Relaxed structures from a DFT study of antisite disorder in V3Si (Pm-3n); long-range order parameter 0.75, where 1 is ordered and 0 random

They can include metastable forms, forms that only their symmetry keeps from distorting, and reference structures, such as a clean host or a free molecule. Many lattices were held, and may come from another functional. Learned potentials proposed many of the starting structures, and made any amorphous part.

A periodic cell (48 Si and 144 V atoms), relaxed in PBEsol with the lattice free:
192
Lattice="-0.0053 -9.3316 -9.2978 0.0029 -9.3228 9.289 -13.9862 -0.0018 -0.0062" pbc="T T T"
Si -9.348 -9.316 -9.247
V -6.979 -11.638 -6.968
V -12.826 -9.331 -7.033
V -10.478 -9.347 -6.993
V -5.836 -9.309 -6.999
V -3.49 -9.34 -6.99
V -1.154 -9.34 -6.974
Si -2.324 -7.023 -6.962
V -8.128 -9.311 -6.941
Si -6.978 -6.942 -6.892
V -13.983 -7.055 -5.888
V -0.008 -11.687 -5.841
V -9.305 -11.631 -5.811
V -4.668 -11.644 -5.786
V -9.323 -6.993 -5.818
V -4.618 -6.973 -5.787
Si -13.916 -9.408 -4.757
V -11.672 -12.852 -4.688
Si -7.09 -12.816 -4.739
V -2.33 -12.823 -4.662
V -11.615 -10.505 -4.671
Si -9.32 -9.293 -4.664
Si -4.606 -9.3 -4.719
V -11.663 -8.184 -4.686
V -11.654 -5.849 -4.669
V -2.309 -10.48 -4.628
V -6.978 -10.408 -4.61
V -6.991 -8.135 -4.606
V -2.289 -8.146 -4.596
V -2.319 -5.856 -4.627
V -7.006 -5.822 -4.611
Si -9.328 -4.676 -4.64
Si -4.666 -4.669 -4.622
Si -13.789 -7.031 -3.558
V -13.979 -11.67 -3.511
V -9.34 -11.612 -3.496
V -4.701 -11.631 -3.495
V -9.34 -6.988 -3.47
V -4.707 -7.009 -3.476
V -12.819 -13.958 -2.368
V -8.156 -14.003 -2.35
V -5.842 -13.982 -2.365
V -3.519 -14.044 -2.356
V -1.178 -14.039 -2.352
Si -11.671 -11.658 -2.358
V -12.81 -9.303 -2.352
V -3.511 -9.312 -2.371
Si -11.6 -7.057 -2.351
Si -11.682 -2.421 -2.374
Si -11.603 -16.269 -2.319
V -10.471 -13.989 -2.331
V -2.355 -11.739 -2.345
Si -7.07 -11.641 -2.313
Si -1.173 -9.56 -2.293
V -10.497 -9.345 -2.349
V -8.227 -9.282 -2.327
Si -2.474 -6.98 -2.288
Si -7.081 -6.896 -2.29
V -12.824 -4.751 -2.346
V -10.524 -4.702 -2.287
V -5.861 -4.654 -2.314
V -8.207 -4.593 -2.307
V -3.565 -4.637 -2.319
Si -5.866 -9.259 -2.232
Si -1.202 -4.511 -2.244
V -13.974 -16.348 -1.203
V -4.687 -16.313 -1.158
V -9.35 -11.683 -1.18
V -0.005 -11.669 -1.193
V -4.704 -11.6 -1.222
V -4.728 -6.99 -1.154
V -0.032 -6.968 -1.22
Si -9.315 -2.332 -1.152
V -4.69 -2.336 -1.158
V -0.003 -2.328 -1.169
V -9.297 -16.299 -1.146
V -9.363 -7.003 -1.107
V -2.32 -10.489 -0.05
V -11.627 -1.18 -0.057
V -11.64 -17.514 -0.036
Si -6.961 -17.469 0.02
V -2.358 -17.489 -0.017
V -11.637 -15.16 -0.02
V -2.319 -15.169 -0.02
V -6.999 -15.099 0.01
Si -13.966 -13.995 -0.046
Si -9.334 -13.989 0
V -4.667 -13.978 -0.003
V -11.644 -12.824 -0.026
V -7.017 -12.799 -0.034
V -2.332 -12.847 -0.016
V -11.676 -10.504 -0.021
V -7.019 -10.479 -0.011
Si -13.95 -9.332 0.008
V -9.36 -9.346 0.007
V -4.666 -9.294 0
V -11.681 -8.213 0.004
V -2.319 -8.17 -0.044
V -7.024 -8.145 0.002
Si -11.683 -5.846 0.002
V -7.006 -5.798 0.042
V -2.36 -5.817 -0.034
Si -9.288 -4.662 0.049
Si -4.672 -4.645 0.004
Si -0.012 -4.646 0.027
V -11.66 -3.481 -0.03
V -7 -3.467 0.003
V -2.329 -3.483 -0.02
V -6.993 -1.186 -0.025
V -2.334 -1.146 -0.007
Si -4.623 -0.037 0.003
V -13.97 -16.319 1.105
V -13.982 -11.68 1.147
V -4.644 -11.643 1.145
V -13.951 -6.99 1.101
V -13.967 -2.336 1.11
V -9.306 -16.3 1.156
V -4.684 -16.318 1.162
V -9.351 -11.677 1.156
V -9.337 -6.994 1.189
V -4.628 -6.966 1.156
V -9.326 -2.333 1.208
V -4.662 -2.32 1.181
Si -11.641 -16.331 2.289
V -12.813 -13.997 2.27
V -10.491 -13.998 2.329
V -8.149 -13.985 2.308
V -5.82 -13.979 2.343
V -1.155 -14.017 2.302
Si -11.666 -11.681 2.319
V -2.294 -11.671 2.326
V -7.002 -11.643 2.324
V -12.819 -9.358 2.307
V -8.174 -9.309 2.327
V -5.817 -9.303 2.323
V -3.473 -9.311 2.334
V -1.169 -9.308 2.272
Si -6.983 -6.991 2.323
Si -2.31 -6.971 2.304
V -12.796 -4.693 2.298
V -10.48 -4.65 2.335
V -5.824 -4.661 2.337
V -1.161 -4.663 2.308
V -3.476 -4.639 2.3
Si -11.655 -2.335 2.298
Si -2.317 -2.331 2.319
V -3.472 -14.024 2.365
V -10.499 -9.356 2.351
Si -11.668 -7.056 2.405
V -8.16 -4.667 2.354
V -13.967 -11.65 3.466
V -9.363 -11.656 3.482
V -4.637 -11.659 3.475
V -9.333 -7.026 3.503
V -4.658 -7.014 3.476
V -0.006 -7.002 3.478
Si -13.928 -13.963 4.526
V -11.648 -12.839 4.648
V -7.009 -12.797 4.635
V -2.335 -10.504 4.647
Si -0.046 -9.331 4.577
V -7.014 -8.172 4.626
V -2.336 -8.166 4.614
V -6.946 -5.876 4.63
V -2.293 -5.845 4.642
Si -4.591 -4.715 4.616
Si -0.006 -4.674 4.626
V -2.298 -12.854 4.691
V -11.684 -10.513 4.659
V -6.994 -10.484 4.662
Si -9.336 -9.352 4.66
Si -4.667 -9.32 4.654
V -11.65 -8.199 4.726
V -11.678 -5.838 4.666
V -9.337 -4.684 4.655
V -9.303 -11.67 5.782
V -4.661 -11.652 5.793
V -0.036 -11.673 5.798
V -13.982 -7.025 5.789
V -9.298 -7.035 5.818
V -4.667 -6.984 5.788
Si -6.935 -11.65 6.923
V -1.217 -9.326 6.917
Si -6.975 -6.957 6.919
Si -2.341 -7.014 6.946
Si -2.4 -11.582 6.972
V -10.41 -9.372 6.984
Si -12.808 -9.329 7.009
V -8.144 -9.332 7.008
V -5.846 -9.327 6.972
V -3.525 -9.303 6.987
V -0.01 -9.319 9.259

A periodic cell (48 Si and 144 V atoms), relaxed in PBEsol with the lattice free:
192
Lattice="4.6528 -9.3314 4.6618 13.9868 4.6745 -0.0106 -0.0003 4.6435 13.9411" pbc="T T T"
V 13.98 2.364 1.15
V 9.318 2.352 1.154
Si 2.356 -2.396 2.322
V 6.993 -2.357 2.314
Si 1.162 -0.045 2.321
V 3.542 0.006 2.282
V 5.828 0.032 2.287
V 8.123 0.024 2.311
V 10.504 0.015 2.283
V 12.836 0.03 2.342
V 15.152 -0.008 2.319
Si 11.663 2.337 2.316
V 6.995 2.366 2.298
V 12.773 4.659 2.291
V 4.662 -2.354 3.473
V 9.317 -2.261 3.452
V 13.986 -2.331 3.483
V 4.639 2.311 3.537
V 13.987 2.334 3.469
V 9.339 2.352 3.461
V 11.632 -5.803 4.618
Si 13.977 -4.648 4.631
Si 9.328 -4.468 4.644
V 2.325 -3.508 4.624
V 11.676 -3.47 4.645
V 16.307 -3.513 4.64
V 2.312 -1.177 4.627
V 6.987 -1.153 4.637
V 11.668 -1.142 4.634
Si 4.644 -0.026 4.632
Si 9.34 0.047 4.619
V 2.322 1.128 4.632
V 11.691 1.172 4.634
V 7.006 -8.201 4.662
V 7.044 -5.866 4.679
Si 4.67 -4.7 4.685
V 6.984 -3.497 4.65
V 16.329 -1.167 4.689
Si 14.002 0.001 4.655
V 6.978 1.184 4.654
V 7.002 3.492 4.657
V 11.656 3.493 4.656
Si 13.94 4.649 4.701
V 4.679 -7.045 5.824
Si 9.366 -6.996 5.835
V 4.658 -2.359 5.817
V 13.992 -2.321 5.807
V 9.317 -2.245 5.819
V 4.643 2.298 5.835
V 9.325 2.334 5.822
V 13.994 2.326 5.807
Si 2.321 -2.407 6.914
Si 11.666 -2.315 6.947
V 3.472 -0.03 6.941
Si 2.317 2.269 6.921
Si 6.975 -6.982 7.017
V 3.506 -4.7 6.993
V 5.85 -4.679 6.987
V 8.17 -4.708 6.961
V 10.479 -4.664 6.954
V 15.139 -4.678 6.964
V 12.798 -4.648 6.962
V 6.983 -2.345 6.971
Si 16.307 -2.343 6.963
V 1.167 -0.018 7.001
V 5.805 -0.011 6.996
V 8.155 0.019 6.96
V 10.487 0.013 6.964
V 12.834 0.017 6.985
V 15.156 -0.01 6.971
V 6.988 2.348 6.991
Si 11.676 2.327 6.97
V 8.181 4.691 6.972
V 10.512 4.662 6.99
V 12.807 4.664 6.998
V 4.627 -7.046 8.135
V 4.637 -2.364 8.136
V 9.327 -2.375 8.134
V 13.98 -2.323 8.136
V 4.625 2.318 8.132
V 9.346 2.335 8.139
V 13.99 6.987 8.133
V 14.008 2.327 8.155
Si 4.62 0.023 9.243
V 6.983 -5.862 9.299
Si 4.655 -4.695 9.315
Si 9.302 -4.702 9.311
Si 13.988 -4.657 9.297
V 6.97 -3.508 9.325
V 11.643 -3.501 9.272
V 16.32 -3.504 9.276
Si 2.278 -1.201 9.268
V 6.943 -1.156 9.342
V 11.671 -1.172 9.266
V 16.323 -1.188 9.295
V 9.321 -0.019 9.288
Si 14.001 0.006 9.305
V 16.316 1.112 9.326
V 2.303 1.155 9.292
V 6.966 1.167 9.345
V 11.682 1.176 9.318
Si 2.39 3.506 9.343
V 7.012 3.485 9.304
V 11.642 3.508 9.303
Si 9.328 4.679 9.307
Si 13.98 4.689 9.263
V 11.662 5.771 9.366
V 4.63 2.345 10.445
V 13.96 7.025 10.427
V 4.662 -7.032 10.488
V 4.621 -2.352 10.467
V 9.301 -2.379 10.46
V 14.002 -2.324 10.469
V 9.313 2.344 10.464
V 13.99 2.352 10.467
V 3.428 -0.002 11.541
V 5.837 -4.69 11.621
V 10.487 -4.657 11.632
V 6.965 -2.335 11.645
V 11.666 -2.332 11.599
V 16.327 -2.325 11.623
V 10.496 0.001 11.625
V 12.797 0.009 11.603
V 17.479 0.038 11.637
V 8.193 0.057 11.618
Si 11.605 2.297 11.629
Si 7.025 2.404 11.632
Si 16.291 2.356 11.614
V 3.507 4.641 11.632
V 5.824 4.709 11.629
V 8.142 4.703 11.628
V 10.44 4.666 11.623
V 15.161 4.676 11.61
V 8.142 -4.703 11.665
Si 5.803 -0.084 11.694
V 15.159 0.027 11.653
Si 2.318 2.293 11.657
Si 12.809 4.645 11.659
Si 11.613 7.006 11.672
V 13.975 6.96 12.75
V 4.6 -2.362 12.785
V 9.311 -2.335 12.768
V 14.025 -2.306 12.787
V 4.667 2.199 12.762
V 9.308 2.337 12.8
V 13.99 2.32 12.783
V 9.299 6.995 12.78
Si 4.804 -4.637 13.949
V 11.683 -3.478 13.934
V 11.598 -1.177 13.934
Si 16.275 -1.188 13.895
Si 9.32 -0.004 13.949
Si 13.796 0.016 13.941
V 2.314 1.127 13.94
V 7.02 1.123 13.93
V 11.593 1.182 13.943
V 6.986 3.463 13.946
V 11.677 3.502 13.922
V 16.307 3.544 13.942
Si 4.663 4.45 13.916
Si 9.307 4.665 13.937
V 6.958 5.845 13.909
V 11.658 5.808 13.94
V 11.643 8.155 13.92
Si 9.403 -4.641 13.962
V 7.053 -3.463 13.956
V 6.997 -1.178 13.965
V 4.649 -0.063 13.959
Si 16.302 1.181 13.969
V 2.321 3.461 13.96
Si 14.007 4.665 13.996
V 4.618 -2.375 15.108
V 9.331 -2.342 15.054
V 14.004 -2.306 15.102
V 4.649 2.243 15.115
V 9.332 2.313 15.109
V 14.003 2.327 15.082
Si 11.706 -2.312 16.213
V 15.14 0.003 16.231
V 17.452 -0.011 16.206
V 5.82 -4.701 16.272
Si 6.919 -2.386 16.256
V 5.837 -0.073 16.316
V 8.175 -0.094 16.276
V 3.51 -0.034 16.31
V 10.478 0.007 16.278
V 12.801 -0.004 16.266
Si 11.675 2.338 16.257
Si 16.312 2.36 16.337
Si 9.308 -2.381 17.417
V 4.648 -2.388 17.46
Si 18.588 -0.038 18.506

A periodic cell (48 Si and 144 V atoms), relaxed in PBEsol with the lattice free:
192
Lattice="0.0045 -9.3057 -9.3073 -0.009 -9.3023 9.3038 -13.9988 -4.6554 0.0093" pbc="T T T"
V -0.013 -9.301 -9.276
V -4.702 -11.63 -8.153
V -9.342 -11.632 -8.125
V -10.488 -13.959 -6.988
V -8.149 -13.964 -6.954
Si -11.667 -11.654 -6.972
Si -7.014 -11.629 -6.968
V -2.349 -11.613 -6.976
V -5.844 -9.323 -7.009
V -3.49 -9.288 -7.023
V -12.847 -13.965 -6.946
V -1.173 -9.29 -6.913
V -13.989 -16.283 -5.797
V -9.318 -11.655 -5.804
V -4.681 -11.611 -5.818
V 0.003 -7 -5.811
Si -4.658 -9.294 -4.789
Si -9.314 -13.965 -4.652
Si -4.663 -13.913 -4.716
Si -0.05 -13.924 -4.667
V -11.66 -12.817 -4.659
V -6.987 -12.807 -4.653
V -11.664 -10.476 -4.663
Si -9.325 -9.326 -4.651
V -11.669 -17.476 -4.639
V -11.638 -15.161 -4.64
V -6.953 -15.15 -4.642
Si -13.986 -13.963 -4.617
V -2.344 -12.788 -4.642
V -6.962 -10.458 -4.606
V -2.339 -10.459 -4.593
Si -13.995 -9.319 -4.626
V -6.969 -8.159 -4.606
V -2.35 -8.157 -4.599
V -2.335 -5.809 -4.647
V -9.315 -16.271 -3.472
Si -4.613 -16.265 -3.511
V -13.976 -11.641 -3.477
V -9.335 -11.637 -3.49
V -4.653 -11.62 -3.505
V -0.012 -11.637 -3.478
V -4.652 -6.968 -3.499
V -9.331 -7.015 -3.442
V -3.503 -14.001 -2.362
Si -11.66 -11.685 -2.396
V -10.45 -18.627 -2.312
V -8.149 -18.596 -2.305
Si -12.829 -18.53 -2.317
V -11.646 -16.287 -2.321
Si -7.044 -16.288 -2.27
V -2.357 -16.291 -2.336
V -12.785 -13.965 -2.326
V -10.494 -13.957 -2.33
V -8.155 -14.01 -2.325
V -5.826 -13.981 -2.33
V -1.214 -14.001 -2.302
Si -7.053 -11.709 -2.336
Si -2.3 -11.7 -2.322
V -10.52 -9.356 -2.312
V -12.827 -9.313 -2.298
V -8.242 -9.285 -2.328
Si -5.87 -9.314 -2.266
Si -3.464 -9.273 -2.259
V -1.085 -9.339 -2.307
V -11.665 -6.985 -2.272
Si -7.02 -6.907 -2.319
Si -2.257 -6.912 -2.327
V -3.493 -4.66 -2.343
V -5.82 -4.63 -2.347
V -1.174 -4.59 -2.338
V -13.998 -16.307 -1.158
V -9.342 -16.304 -1.156
V -13.949 -11.625 -1.159
V -9.366 -11.649 -1.156
V -4.684 -11.627 -1.196
V -4.661 -6.989 -1.182
V -0.045 -2.295 -1.153
V -13.972 -20.929 -1.145
V -4.715 -16.277 -1.123
V -9.326 -6.953 -1.142
V -7.027 -10.456 -0.05
V -11.643 -22.099 0.002
V -11.657 -19.772 0.02
V -7.002 -19.768 0.003
Si -9.32 -18.608 0.026
Si -4.7 -18.602 -0.013
V -11.666 -17.461 -0.014
V -6.996 -17.431 0.03
V -2.36 -17.444 0.014
V -11.649 -15.155 0.038
V -6.998 -15.124 0.02
V -2.342 -15.128 0.022
Si -13.958 -13.955 -0.001
Si -9.327 -13.974 0.008
Si -4.682 -13.958 0.004
V -11.65 -12.84 -0.006
V -7.014 -12.804 -0.021
V -2.354 -12.794 -0.017
Si -11.617 -10.467 -0.035
V -2.291 -10.464 -0.017
V -9.38 -9.288 -0.004
V -4.668 -9.308 -0.01
V -2.284 -8.156 -0.037
V -7.011 -8.147 -0.018
V -11.64 -5.796 0.026
V -6.98 -5.814 0.004
V -2.352 -5.81 -0.024
Si -9.298 -4.631 0.022
Si -4.667 -4.643 -0.021
Si -0.072 -4.615 -0.023
V -6.987 -3.484 0.004
V -2.35 -3.456 -0.02
V -2.373 -1.134 -0.039
Si -0.046 -13.951 0.079
V -11.739 -8.097 0.062
V -13.98 -11.618 1.109
V -9.336 -11.639 1.119
V -4.677 -11.61 1.122
V -4.673 -7.003 1.119
V -9.327 -16.271 1.213
V -4.665 -16.282 1.189
V -0.018 -16.29 1.157
V -0.005 -11.607 1.181
V -9.347 -6.971 1.175
V -0.004 -2.349 1.171
Si -3.501 -9.381 2.223
Si -2.351 -6.923 2.233
V -10.521 -18.629 2.329
V -12.794 -13.953 2.331
V -3.495 -13.968 2.329
V -8.184 -13.95 2.346
V -5.854 -13.928 2.335
Si -11.667 -11.658 2.308
Si -6.965 -11.622 2.262
V -2.338 -11.649 2.316
V -12.845 -9.324 2.307
V -10.517 -9.345 2.332
V -8.214 -9.325 2.317
V -5.885 -9.297 2.319
V -1.107 -9.234 2.28
Si -7.01 -6.981 2.328
V -5.824 -4.653 2.309
V -1.159 -4.65 2.295
V -3.496 -4.639 2.303
V -12.814 -18.614 2.361
V -8.178 -18.586 2.369
V -11.659 -16.294 2.377
Si -6.997 -16.277 2.356
Si -2.339 -16.281 2.361
V -1.184 -13.967 2.363
V -10.503 -13.943 2.357
Si -11.664 -6.981 2.354
V -4.663 -7.033 3.41
V -13.988 -16.284 3.503
V -9.336 -16.284 3.519
V -4.683 -16.27 3.5
Si -9.29 -11.631 3.494
V -4.695 -11.641 3.456
V -9.335 -7.005 3.504
Si -0.079 -6.969 3.477
Si -4.672 -13.951 4.642
V -2.332 -12.77 4.641
V -7.03 -10.465 4.641
V -2.364 -10.459 4.606
Si -4.717 -9.362 4.628
Si -0.052 -9.328 4.632
V -2.358 -8.145 4.559
V -2.343 -5.834 4.61
V -11.675 -17.437 4.708
V -11.682 -15.102 4.743
V -6.993 -15.121 4.665
Si -9.325 -14.009 4.722
V -11.678 -12.784 4.688
V -7.018 -12.781 4.652
V -11.672 -10.494 4.692
Si -9.33 -9.259 4.716
V -6.978 -8.152 4.666
V -4.707 -11.636 5.791
V -0.041 -11.625 5.82
V -13.962 -11.634 5.859
V -9.329 -11.619 5.869
Si -2.38 -11.61 6.949
V -1.248 -9.268 6.917
V -10.452 -13.944 7
V -8.15 -13.935 7
Si -11.582 -11.635 7.012
Si -6.998 -11.614 6.981
V -5.841 -9.286 6.983
V -3.533 -9.274 6.953
Si -12.85 -14.013 7.085
V -9.304 -11.624 8.15
V -4.677 -11.613 8.114
